Relaxed structures from a DFT study of self-trapped holes (a peroxide at charge +2) in amorphous In-Ga-Zn oxide (In:Ga:Zn = 1:2:1)

They can include metastable forms and reference structures, such as a clean host or a free molecule. Learned potentials proposed many of the starting structures, and made any amorphous part.

A periodic cell (Ga36In18O99Zn18, charge +2), relaxed in r2SCAN:
171
Lattice="13.0226 0 0 0 13.0226 0 0 0 13.0226" pbc="T T T"
Ga 3.874 2.683 0.02
O 4.989 4.586 0.027
O 0.844 12.151 0.237
O 10.954 12.955 0.226
O 2.117 6.563 0.283
Zn 7.08 1.591 0.365
O 6.41 9.206 0.43
Ga 5.888 7.432 0.527
O 4.101 11.159 0.629
Zn 8.971 6.914 0.685
Zn 2.249 10.995 0.887
O 10.864 2.888 0.951
O 7.244 3.634 0.973
O 5.985 0.048 1.128
Ga 10.902 9.221 1.082
O 1.462 9.315 1.279
O 11.976 7.721 1.518
O 9.892 5.416 1.618
O 8.519 1.317 1.746
O 9.279 8.572 1.732
In 12.324 12.251 1.679
O 4.396 2.387 1.799
In 5.899 10.882 1.796
In 1.636 5.49 1.95
In 9.054 3.305 2.121
In 5.427 4.423 2.121
O 5.556 6.625 2.16
O 11.702 10.397 2.196
Ga 11.452 6.153 2.288
O 8.011 11.391 2.276
Zn 12.319 2.986 2.39
O 1.205 2.374 2.583
O 12.768 4.901 2.587
Zn 0.325 8.639 2.68
Zn 4.918 0.649 2.753
O 3.232 4.594 2.862
Ga 8.06 0.089 2.981
Ga 2.969 2.778 2.98
Ga 8.43 9.682 2.952
O 12.104 0.93 3.061
O 6.675 9.234 3.163
O 0.944 12.04 3.154
O 1.283 7.007 3.4
Ga 0.996 0.847 3.627
Ga 5.646 7.811 3.618
O 5.067 11.786 3.587
O 10.644 3.149 3.733
O 4.034 8.715 3.771
O 3.111 1.137 3.909
O 8.086 4.07 3.859
O 6.623 0.841 3.992
O 5.368 3.667 4.065
O 9.49 0.111 4.207
O 11.158 6.501 4.172
Zn 3.722 10.627 4.206
Ga 10.801 1.387 4.336
O 12.668 9.154 4.548
O 9.486 9.723 4.463
Ga 0.309 10.909 4.513
Zn 10.839 8.416 4.63
In 9.733 4.947 4.704
Zn 0.129 5.901 4.696
In 2.684 7.624 4.857
O 5.952 6.674 5.027
In 7.007 2.737 5.136
O 2.024 10.377 5.095
Ga 5.04 5.069 5.195
O 0.768 4.186 5.382
Ga 5.906 12.62 5.35
O 0.82 1.11 5.51
In 9.63 11.52 5.486
O 12.041 11.79 5.501
O 3.387 5.667 5.673
O 7.439 11.673 5.808
In 2.864 0.757 6.044
O 11.295 1.51 6.128
O 8.853 6.274 6.098
O 1.064 7.051 6.127
O 4.17 12.161 6.113
Zn 12.705 2.883 6.162
Ga 2.332 4.277 6.293
O 10.937 4.333 6.379
O 8.574 2.372 6.528
O 3.292 2.725 6.531
Zn 12.967 8.598 6.505
O 6.078 1.294 6.606
O 6.07 4.324 6.593
Ga 12.674 0.033 6.703
Zn 7.033 6.107 6.663
O 3.599 8.549 6.659
O 10.978 8.367 6.922
O 11.456 5.491 7.13
In 2.684 10.571 7.086
Ga 10.075 6.767 7.333
O 1.427 12.46 7.424
Zn 5.02 2.841 7.479
O 10.251 11.361 7.485
Ga 10.188 2.823 7.553
Zn 7.278 10.926 7.595
Ga 7.671 1.186 7.753
In 2.235 7.141 7.931
Ga 5.002 8.474 7.866
O 1.105 9.308 7.866
O 2.035 4.894 8.037
O 8.441 9.371 7.993
O 12.198 3.066 8.143
O 6.44 7.35 8.073
Ga 10.251 9.644 8.137
O 5.495 10.249 8.119
O 12.099 0.13 8.5
O 9.569 1.39 8.642
O 7.865 12.497 8.565
Ga 10.216 12.713 8.802
O 9.428 3.962 8.887
In 12.924 4.981 8.855
O 9.21 6.818 9.002
O 3.831 7.813 9.134
Ga 7.801 8.046 9.065
O 2.946 11.118 9.123
O 0.609 6.936 9.185
O 4.217 3.027 9.284
Ga 1.31 12.097 9.294
O 6.928 1.846 9.37
Ga 2.745 4.111 9.629
Ga 4.689 11.014 9.631
In 12.639 1.827 9.778
O 10.947 9.258 9.796
In 0.648 8.885 9.94
Ga 9.709 5.33 10.065
O 0.994 3.572 10.198
O 11.496 5.694 10.2
O 0.315 10.894 10.256
Zn 7.119 12.936 10.347
O 1.2 0.552 10.394
In 8.817 2.599 10.446
Ga 5.663 2.75 10.391
O 10.187 12.063 10.494
O 5.187 12.527 10.483
O 3.189 5.521 10.619
O 6.86 4.055 10.794
O 8.018 8.714 10.797
O 5.208 9.615 10.783
Ga 3.967 8.202 10.913
O 10.939 2.14 10.987
Zn 11.642 10.969 10.988
Ga 9.854 8.782 11.222
O 2.335 8.874 11.344
O 9.211 4.496 11.651
Ga 11.981 6.619 11.741
O 8.185 1.046 11.776
O 12.896 8.175 11.838
Ga 6.775 9.771 11.751
O 7.409 11.458 11.846
O 5.344 1.968 12.058
O 10.22 7.236 12.13
Zn 0.732 3.813 12.176
Ga 1.32 0.588 12.271
O 4.576 7.185 12.292
Ga 3.479 5.569 12.392
In 9.227 12.253 12.365
Ga 6.929 4.696 12.468
O 10.419 10.093 12.468
In 4.708 12.816 12.486
O 0.137 1.954 12.606
O 3.015 1.012 12.735
Ga 11.331 1.644 12.702
O 12.467 5.172 12.757
Ga 1.468 8.226 12.849
Zn 10.658 4.491 12.883
O 7.312 6.441 12.916
O 2.493 3.938 12.989

A periodic cell (Ga36In18O99Zn18, charge +2), relaxed in HSE06:
171
Lattice="13.0226 0 0 0 13.0226 0 0 0 13.0226" pbc="T T T"
Ga 3.874 2.662 0.004
O 4.993 4.593 0.041
O 0.842 12.161 0.25
O 10.942 12.961 0.234
O 2.119 6.541 0.291
Zn 7.093 1.586 0.369
O 6.391 9.216 0.426
Ga 5.884 7.437 0.534
O 4.101 11.17 0.643
Zn 8.976 6.914 0.696
O 10.853 2.884 0.946
Zn 2.244 10.982 0.876
O 7.245 3.642 0.982
O 5.983 0.047 1.116
Ga 10.892 9.222 1.078
O 1.473 9.294 1.264
O 11.961 7.726 1.529
O 9.901 5.414 1.622
O 9.271 8.589 1.732
In 12.317 12.249 1.678
O 8.505 1.334 1.778
O 4.379 2.377 1.788
In 5.895 10.889 1.802
In 1.647 5.529 1.984
In 9.052 3.308 2.129
In 5.407 4.42 2.113
O 5.538 6.627 2.161
O 11.712 10.395 2.172
Ga 11.454 6.155 2.292
O 7.986 11.398 2.312
Zn 12.308 2.997 2.39
O 1.179 2.356 2.58
O 12.782 4.917 2.564
Zn 0.316 8.653 2.671
Zn 4.921 0.648 2.752
O 3.218 4.569 2.839
Ga 2.939 2.76 2.943
Ga 8.056 0.096 3
Ga 8.418 9.687 2.959
O 12.091 0.91 3.066
O 6.668 9.226 3.152
O 0.926 12.038 3.162
O 1.289 7.025 3.419
Ga 0.977 0.839 3.63
Ga 5.641 7.811 3.614
O 5.064 11.786 3.583
O 10.659 3.148 3.73
O 4.031 8.707 3.796
O 3.093 1.143 3.902
O 8.124 4.049 3.885
O 6.617 0.847 4.006
O 5.402 3.692 4.046
O 9.483 0.115 4.229
O 11.159 6.498 4.173
Zn 3.731 10.622 4.222
Ga 10.801 1.386 4.338
O 9.485 9.738 4.461
Ga 0.312 10.921 4.533
Zn 10.844 8.432 4.636
O 12.674 9.168 4.555
In 9.751 4.943 4.715
Zn 0.133 5.913 4.707
In 2.696 7.612 4.874
O 5.951 6.681 5.023
In 7.012 2.743 5.145
O 2.029 10.416 5.119
Ga 5.054 5.073 5.184
O 0.769 4.198 5.396
Ga 5.904 12.633 5.355
O 0.825 1.108 5.512
In 9.594 11.523 5.494
O 12.049 11.792 5.521
O 3.391 5.653 5.639
O 7.423 11.669 5.809
In 2.866 0.767 6.027
O 11.298 1.524 6.126
O 8.863 6.274 6.09
O 1.077 7.06 6.134
O 4.174 12.19 6.109
Zn 12.704 2.895 6.174
Ga 2.338 4.281 6.292
O 10.93 4.346 6.401
O 8.567 2.364 6.537
O 3.281 2.723 6.535
Zn 12.97 8.601 6.516
O 6.081 1.313 6.609
O 6.069 4.329 6.58
Ga 12.691 0.038 6.698
Zn 7.036 6.12 6.653
O 3.592 8.549 6.669
O 10.971 8.37 6.929
O 11.433 5.474 7.142
In 2.674 10.575 7.099
Ga 10.073 6.769 7.331
O 1.435 12.463 7.429
Zn 5.013 2.85 7.476
Ga 10.183 2.806 7.548
O 10.225 11.364 7.483
Zn 7.259 10.928 7.602
Ga 7.66 1.192 7.765
In 2.236 7.145 7.933
Ga 4.995 8.475 7.87
O 1.119 9.3 7.875
O 2.051 4.909 8.031
O 8.424 9.367 8
O 6.434 7.355 8.071
Ga 10.227 9.647 8.135
O 5.475 10.246 8.124
O 12.208 3.075 8.152
O 12.12 0.147 8.487
O 9.572 1.371 8.635
O 7.812 12.508 8.561
Ga 10.265 12.722 8.79
O 9.433 3.934 8.888
In 12.934 4.986 8.856
O 9.194 6.798 8.988
O 3.828 7.808 9.132
Ga 7.797 8.034 9.066
O 2.947 11.128 9.122
O 0.622 6.936 9.181
O 4.231 3.052 9.289
Ga 1.307 12.099 9.293
O 6.945 1.867 9.387
Ga 2.757 4.13 9.626
Ga 4.682 11.003 9.642
In 12.65 1.839 9.774
O 10.903 9.254 9.792
In 0.7 8.877 9.946
Ga 9.715 5.312 10.044
O 1.005 3.581 10.18
O 11.492 5.716 10.165
O 0.317 10.873 10.23
Zn 7.107 12.94 10.349
O 1.178 0.544 10.399
In 8.837 2.588 10.447
Ga 5.677 2.774 10.395
O 10.225 12.063 10.472
O 5.187 12.497 10.516
O 3.197 5.534 10.621
O 6.854 4.083 10.811
O 8.004 8.691 10.799
O 5.211 9.6 10.78
Ga 3.981 8.179 10.912
O 10.954 2.111 10.982
Zn 11.642 10.914 10.967
Ga 9.834 8.769 11.225
O 2.353 8.855 11.35
O 9.236 4.476 11.623
Ga 11.974 6.618 11.716
O 8.2 1.045 11.774
O 12.917 8.155 11.818
Ga 6.776 9.771 11.751
O 7.455 11.437 11.823
O 5.341 1.973 12.047
O 10.226 7.236 12.134
Zn 0.739 3.815 12.167
Ga 1.313 0.587 12.273
O 4.575 7.178 12.302
In 9.255 12.258 12.312
Ga 3.482 5.556 12.392
Ga 6.909 4.704 12.486
O 10.421 10.077 12.458
In 4.7 12.813 12.497
O 0.138 1.955 12.604
O 3.015 0.997 12.716
Ga 11.337 1.643 12.704
O 12.459 5.169 12.716
Ga 1.475 8.202 12.844
O 2.516 3.917 12.938
Zn 10.656 4.491 12.886
O 7.31 6.441 12.941

A periodic cell (Ga36In18O99Zn18), relaxed in r2SCAN:
171
Lattice="13.0226 0 0 0 13.0226 0 0 0 13.0226" pbc="T T T"
Ga 3.888 2.685 0.016
O 5.04 4.628 0.044
O 10.969 12.97 0.143
O 0.851 12.152 0.225
Zn 7.055 1.594 0.359
O 2.111 6.558 0.368
O 6.447 9.223 0.441
Ga 5.941 7.443 0.57
Zn 9.015 6.897 0.693
O 4.043 11.159 0.768
O 10.855 2.882 0.872
O 7.278 3.633 0.973
O 5.982 0.027 1.107
Ga 10.906 9.187 1.059
Zn 2.184 11.044 1.14
O 1.433 9.306 1.379
O 9.906 5.404 1.627
O 11.957 7.699 1.571
In 12.296 12.21 1.607
O 8.521 1.295 1.7
O 9.269 8.574 1.711
O 4.483 2.418 1.767
In 5.91 10.86 1.809
In 9.096 3.278 2.108
In 5.47 4.431 2.12
In 1.625 5.519 2.086
O 5.631 6.624 2.199
O 11.597 10.42 2.18
Zn 12.372 2.921 2.304
Ga 11.477 6.105 2.342
O 8.014 11.389 2.261
O 12.759 4.814 2.422
O 1.301 2.306 2.564
Zn 4.967 0.641 2.729
Zn 0.311 8.548 2.75
O 3.27 4.581 2.824
Ga 8.462 9.697 2.942
Ga 8.117 0.081 2.965
O 12.191 0.858 2.959
Ga 3.049 2.764 2.965
O 1.018 11.915 3.056
O 6.71 9.224 3.178
Ga 1.068 0.743 3.531
O 1.22 6.962 3.525
O 10.697 3.073 3.605
O 5.117 11.745 3.6
Ga 5.684 7.808 3.656
O 4.072 8.702 3.794
O 3.319 1.125 3.855
O 8.102 3.994 3.869
O 6.663 0.815 3.964
O 9.572 0.091 4.146
O 5.343 3.692 4.07
O 11.141 6.464 4.2
Ga 10.917 1.352 4.265
Zn 3.76 10.611 4.286
O 12.648 9.106 4.55
O 9.487 9.763 4.461
Ga 0.346 10.834 4.489
Zn 10.808 8.421 4.684
In 9.736 4.883 4.76
In 2.678 7.658 4.877
In 6.912 2.695 5.086
O 5.981 6.667 5.061
O 2.032 10.274 5.102
Ga 5.021 5.087 5.224
Zn 12.933 6.006 5.204
Ga 5.897 12.546 5.275
O 1.032 0.871 5.363
O 0.653 4.208 5.444
In 9.716 11.555 5.49
O 12.113 11.685 5.531
O 3.346 5.643 5.611
O 7.466 11.713 5.802
In 3.026 0.761 5.982
O 11.492 1.331 6.003
O 4.152 12.014 6.043
O 8.943 6.329 6.133
O 1.164 7.183 6.215
Zn 12.335 3.117 6.253
O 10.537 3.892 6.313
Ga 2.244 4.301 6.301
O 5.764 1.234 6.532
O 3.233 2.761 6.51
Ga 12.809 0.05 6.6
O 8.259 2.131 6.563
O 6.067 4.335 6.602
Zn 12.881 8.58 6.631
Zn 7.118 6.114 6.655
O 3.633 8.557 6.696
O 10.893 8.588 6.864
O 11.938 6.131 7.129
In 2.668 10.566 7.116
Ga 10.275 6.785 7.315
O 1.497 12.45 7.436
Zn 4.926 2.946 7.485
Ga 9.701 2.882 7.524
Zn 7.221 10.907 7.549
O 10.192 11.503 7.527
Ga 7.301 1.038 7.735
Ga 5.027 8.471 7.897
O 1.094 9.315 7.94
O 2.095 5.004 8.043
In 2.248 7.223 8.017
O 8.407 9.438 8.024
O 6.464 7.341 8.072
O 12.342 3.246 8.192
Ga 10.204 9.769 8.151
O 5.462 10.248 8.151
O 12.264 0.222 8.469
O 7.513 12.468 8.595
O 9.529 1.407 8.653
In 12.914 5.176 8.765
Ga 10.448 12.878 8.791
O 9.196 4.011 8.923
O 9.275 6.855 8.964
Ga 7.849 8.038 9.031
O 3.864 7.866 9.192
O 2.913 11.099 9.179
O 6.819 1.868 9.349
O 4.178 3.117 9.3
Ga 1.29 12.166 9.292
O 0.795 6.972 9.483
In 12.75 1.992 9.74
Ga 2.741 4.256 9.673
Ga 4.662 10.995 9.67
O 10.916 9.315 9.789
In 0.749 8.974 10.044
Ga 9.689 5.36 10.057
O 11.468 5.745 10.173
O 1.048 3.7 10.258
O 0.309 10.968 10.287
O 1.238 0.62 10.407
Ga 5.614 2.79 10.399
O 10.211 12.12 10.428
Zn 7.025 12.951 10.405
In 8.785 2.595 10.45
O 5.102 12.505 10.566
O 3.334 5.61 10.674
O 6.865 4.034 10.824
O 8.018 8.684 10.79
O 5.21 9.616 10.834
O 10.968 2.156 10.915
Ga 3.982 8.183 10.981
Zn 11.618 10.975 10.983
Ga 9.849 8.79 11.211
O 2.384 8.91 11.463
O 9.216 4.527 11.655
Ga 12.025 6.67 11.684
Ga 6.801 9.762 11.747
O 8.153 1.05 11.755
O 7.432 11.448 11.827
O 12.9 8.252 11.918
O 5.322 1.962 12.047
O 10.261 7.28 12.149
Zn 0.754 3.873 12.207
Ga 1.314 0.609 12.28
In 9.241 12.269 12.302
O 4.569 7.234 12.411
Ga 6.965 4.71 12.479
Ga 3.495 5.592 12.468
O 10.403 10.114 12.453
Ga 11.349 1.664 12.624
O 0.154 1.993 12.63
In 4.625 12.771 12.55
O 12.472 5.22 12.693
O 2.993 1.015 12.824
Zn 10.687 4.532 12.875
O 7.346 6.46 12.915
Ga 1.48 8.236 12.937
O 2.543 3.942 12.955

A periodic cell (Ga36In18O99Zn18, charge +1, net moment 1 μB), relaxed in r2SCAN:
171
Lattice="13.0226 0 0 0 13.0226 0 0 0 13.0226" pbc="T T T"
O 0.898 12.139 0.235
O 11.016 12.939 0.157
Zn 7.073 1.558 0.298
O 2.098 6.541 0.393
O 6.504 9.186 0.447
Ga 5.983 7.416 0.554
Zn 8.998 6.885 0.716
O 4.096 11.113 0.719
O 10.916 2.885 0.93
O 7.318 3.58 0.964
Ga 10.891 9.173 1.031
Zn 2.245 10.994 1.056
O 6.026 13.017 1.062
O 1.472 9.289 1.351
O 11.948 7.68 1.544
O 8.628 1.231 1.554
In 12.366 12.204 1.634
O 4.527 2.435 1.726
O 9.891 5.38 1.652
O 9.287 8.542 1.748
In 5.944 10.838 1.778
In 9.114 3.219 2.121
In 5.522 4.433 2.066
In 1.615 5.567 2.114
O 11.709 10.363 2.128
O 5.691 6.604 2.186
O 8.069 11.354 2.208
Ga 11.459 6.106 2.328
Zn 12.422 2.936 2.369
O 1.346 2.346 2.618
O 12.769 4.844 2.571
Zn 5.023 0.659 2.666
O 3.297 4.622 2.722
Zn 0.241 8.657 2.691
Ga 8.201 0.061 2.866
Ga 3.112 2.804 2.944
O 12.249 0.886 2.974
Ga 8.46 9.673 2.955
O 1.041 11.951 3.098
O 6.701 9.235 3.187
O 1.174 7.037 3.503
O 5.125 11.751 3.548
Ga 1.14 0.775 3.592
Ga 5.643 7.821 3.624
O 10.694 3.07 3.67
O 4.038 8.72 3.736
O 6.76 0.812 3.815
O 3.393 1.167 3.831
O 8.099 3.952 3.861
O 5.292 3.711 4.027
O 9.625 0.064 4.099
O 11.132 6.447 4.202
Ga 10.961 1.323 4.27
Zn 3.75 10.623 4.287
O 12.588 9.154 4.537
O 9.5 9.748 4.466
Ga 0.347 10.867 4.498
In 9.729 4.867 4.747
Zn 10.788 8.377 4.656
Zn 0.036 5.955 4.908
In 2.594 7.772 4.87
In 6.833 2.671 5.024
O 5.905 6.688 5.034
O 1.992 10.179 5.075
Ga 5.961 12.485 5.131
Ga 4.937 5.108 5.186
O 1.163 0.874 5.432
O 0.671 4.197 5.477
In 9.726 11.55 5.484
O 3.261 5.675 5.588
O 12.13 11.723 5.555
O 7.5 11.672 5.766
In 3.246 0.847 5.953
O 11.537 1.351 6.002
O 4.083 11.92 5.973
O 8.882 6.31 6.085
O 5.705 1.051 6.217
O 0.993 7.164 6.176
Zn 12.375 3.096 6.289
O 10.544 3.936 6.405
Ga 2.248 4.306 6.375
Zn 12.887 8.72 6.539
Ga 12.868 0.069 6.641
O 8.173 2.145 6.555
O 3.335 2.829 6.621
O 6.012 4.384 6.555
Zn 7.048 6.127 6.595
O 3.589 8.583 6.634
O 10.904 8.51 6.914
In 2.66 10.619 7.095
O 11.649 5.796 7.155
Ga 10.131 6.809 7.318
Zn 7.194 10.922 7.532
O 10.175 11.5 7.534
O 1.45 12.408 7.508
Ga 7.067 1.029 7.602
Ga 9.566 2.894 7.559
Zn 4.921 3.227 7.736
Ga 4.992 8.458 7.824
In 2.161 7.269 7.926
O 1.081 9.347 7.904
O 6.44 7.343 8.035
O 8.393 9.45 8.018
O 2.066 5.066 8.091
O 5.459 10.218 8.138
O 12.452 3.224 8.208
Ga 10.193 9.763 8.158
O 12.219 0.266 8.488
O 7.436 12.55 8.546
O 9.491 1.444 8.717
O 6.19 2.094 8.795
Ga 10.419 12.899 8.79
In 12.884 5.141 8.859
O 9.204 4.025 8.98
O 9.212 6.86 8.977
Ga 7.786 8.064 9.025
O 3.814 7.827 9.076
O 2.904 11.053 9.201
O 0.645 7.024 9.338
Ga 1.315 12.132 9.343
O 4.097 3.425 9.566
Ga 4.632 10.851 9.705
In 12.788 1.978 9.765
Ga 2.657 4.493 9.812
O 10.892 9.327 9.802
In 0.732 8.978 10.031
Ga 9.666 5.402 10.091
O 0.99 3.819 10.339
O 11.443 5.746 10.258
O 0.298 10.963 10.329
O 1.255 0.615 10.435
Ga 5.579 2.728 10.4
O 10.171 12.142 10.434
Zn 7.078 12.745 10.403
In 8.939 2.587 10.541
O 5.147 12.372 10.562
O 3.156 5.94 10.787
O 7.998 8.652 10.784
O 5.193 9.427 10.787
O 7.01 3.756 10.855
Ga 3.898 7.917 10.901
O 11.033 2.184 11
Zn 11.589 10.999 10.963
Ga 9.814 8.808 11.215
O 2.392 8.848 11.405
O 8.109 0.981 11.637
O 9.217 4.56 11.708
Ga 6.743 9.698 11.73
Ga 11.997 6.684 11.768
O 7.47 11.359 11.815
O 12.909 8.243 11.916
O 5.34 1.865 12.018
O 10.245 7.323 12.193
Ga 1.352 0.604 12.307
Zn 0.739 3.89 12.291
Ga 7.079 4.639 12.441
In 9.249 12.242 12.355
O 4.565 7.232 12.478
O 10.371 10.131 12.458
In 4.646 12.737 12.521
Ga 3.529 5.598 12.55
Ga 11.413 1.643 12.704
O 0.207 1.992 12.691
O 3.03 0.991 12.848
O 2.603 3.925 12.836
O 12.463 5.244 12.8
Zn 10.691 4.519 12.92
O 7.367 6.409 12.875
Ga 1.508 8.221 12.907
Ga 3.929 2.662 12.995
O 5.103 4.575 12.976

A periodic cell (Ga36In18O99Zn18, charge +1, net moment 1 μB), relaxed in HSE06:
171
Lattice="13.0226 0 0 0 13.0226 0 0 0 13.0226" pbc="T T T"
O 0.896 12.151 0.243
O 10.998 12.948 0.163
Zn 7.09 1.557 0.304
O 2.122 6.538 0.405
O 6.478 9.199 0.442
Ga 5.98 7.422 0.555
Zn 9.005 6.88 0.727
O 4.099 11.137 0.737
O 10.908 2.883 0.933
O 7.318 3.594 0.98
Ga 10.876 9.171 1.027
Zn 2.241 10.984 1.039
O 6.029 13.02 1.056
O 1.473 9.279 1.333
O 8.621 1.256 1.589
O 11.929 7.681 1.555
In 12.355 12.191 1.618
O 4.513 2.437 1.706
O 9.905 5.379 1.657
O 9.273 8.556 1.743
In 5.939 10.845 1.791
In 9.118 3.229 2.135
In 5.496 4.434 2.052
In 1.642 5.589 2.128
O 11.702 10.361 2.106
O 5.662 6.608 2.178
O 8.046 11.359 2.246
Ga 11.468 6.1 2.337
Zn 12.419 2.946 2.375
O 12.798 4.857 2.545
O 1.33 2.303 2.636
Zn 5.047 0.672 2.67
O 3.282 4.588 2.723
Zn 0.239 8.658 2.678
Ga 8.207 0.067 2.879
Ga 3.091 2.774 2.917
O 12.225 0.857 2.964
Ga 8.447 9.674 2.961
O 1.012 11.935 3.099
O 6.693 9.224 3.172
O 1.195 7.048 3.506
Ga 1.075 0.746 3.6
Ga 5.632 7.819 3.617
O 5.136 11.748 3.562
O 10.719 3.07 3.669
O 6.77 0.817 3.826
O 3.456 1.194 3.834
O 4.035 8.72 3.757
O 8.146 3.929 3.892
O 5.343 3.745 4.01
O 9.618 0.07 4.124
O 11.138 6.431 4.206
Ga 10.96 1.323 4.267
Zn 3.761 10.621 4.321
O 12.59 9.153 4.534
O 9.497 9.746 4.463
Ga 0.342 10.866 4.509
Zn 10.795 8.379 4.654
In 9.751 4.854 4.774
Zn 0.068 5.957 4.892
In 2.598 7.782 4.885
In 6.838 2.677 5.018
O 5.9 6.693 5.026
O 1.984 10.183 5.091
Ga 5.974 12.488 5.124
Ga 4.941 5.112 5.179
O 1.199 0.811 5.424
O 0.667 4.204 5.494
In 9.71 11.542 5.479
O 3.261 5.666 5.569
O 12.123 11.714 5.56
O 7.497 11.662 5.767
In 3.275 0.862 5.917
O 11.588 1.359 5.972
O 4.068 11.926 5.984
O 8.881 6.31 6.081
O 5.7 1.044 6.206
O 1.003 7.169 6.175
Zn 12.345 3.122 6.313
O 10.518 3.953 6.449
Ga 2.25 4.308 6.377
Zn 12.896 8.721 6.547
Ga 12.869 0.058 6.636
O 8.138 2.154 6.57
O 3.324 2.824 6.626
O 6.001 4.392 6.552
Zn 7.037 6.143 6.585
O 3.587 8.59 6.643
O 10.904 8.502 6.925
In 2.643 10.632 7.1
O 11.636 5.803 7.184
Ga 10.107 6.819 7.322
Zn 7.191 10.928 7.54
O 10.158 11.498 7.522
O 1.407 12.372 7.528
Ga 7.034 1.034 7.604
Ga 9.517 2.912 7.568
Zn 4.908 3.244 7.741
Ga 4.986 8.468 7.831
In 2.167 7.269 7.921
O 1.098 9.334 7.915
O 6.435 7.356 8.033
O 8.385 9.445 8.024
O 2.084 5.077 8.089
O 12.49 3.247 8.225
Ga 10.179 9.764 8.151
O 5.46 10.219 8.15
O 12.195 0.294 8.467
O 7.423 12.565 8.545
O 9.489 1.459 8.722
O 6.16 2.092 8.797
Ga 10.409 12.911 8.767
In 12.903 5.141 8.894
O 9.18 4.023 9.002
O 9.195 6.852 8.976
Ga 7.778 8.062 9.029
O 3.812 7.82 9.074
O 2.914 11.071 9.197
O 0.65 7.025 9.317
Ga 1.315 12.118 9.355
O 4.114 3.46 9.578
Ga 4.631 10.851 9.712
In 12.774 1.971 9.751
Ga 2.663 4.505 9.81
O 10.855 9.324 9.796
In 0.77 8.961 10.034
Ga 9.666 5.401 10.092
O 11.436 5.77 10.243
O 1.005 3.82 10.335
O 0.307 10.932 10.322
O 1.214 0.603 10.438
Ga 5.587 2.745 10.402
O 10.202 12.146 10.409
Zn 7.072 12.745 10.407
In 8.955 2.589 10.555
O 5.154 12.348 10.597
O 3.15 5.949 10.789
O 7.986 8.64 10.788
O 5.197 9.424 10.783
O 7.024 3.747 10.88
Ga 3.908 7.912 10.896
Zn 11.588 10.959 10.927
O 11.042 2.179 11.005
Ga 9.796 8.805 11.217
O 2.406 8.84 11.408
O 8.129 0.98 11.637
O 9.232 4.563 11.705
Ga 6.741 9.702 11.73
Ga 11.988 6.686 11.765
O 7.512 11.342 11.789
O 12.933 8.22 11.9
O 5.339 1.87 12.009
O 10.25 7.334 12.201
Ga 1.342 0.608 12.305
Zn 0.749 3.887 12.282
In 9.278 12.24 12.298
O 10.374 10.123 12.447
Ga 7.075 4.642 12.457
Ga 3.538 5.598 12.542
O 4.582 7.222 12.461
In 4.643 12.746 12.535
Ga 11.417 1.645 12.712
O 0.206 1.993 12.704
O 3.029 0.991 12.809
O 2.618 3.925 12.815
O 12.463 5.241 12.774
Zn 10.696 4.518 12.93
O 7.367 6.408 12.897
Ga 1.518 8.205 12.901
Ga 3.927 2.656 12.977
O 5.109 4.583 12.977
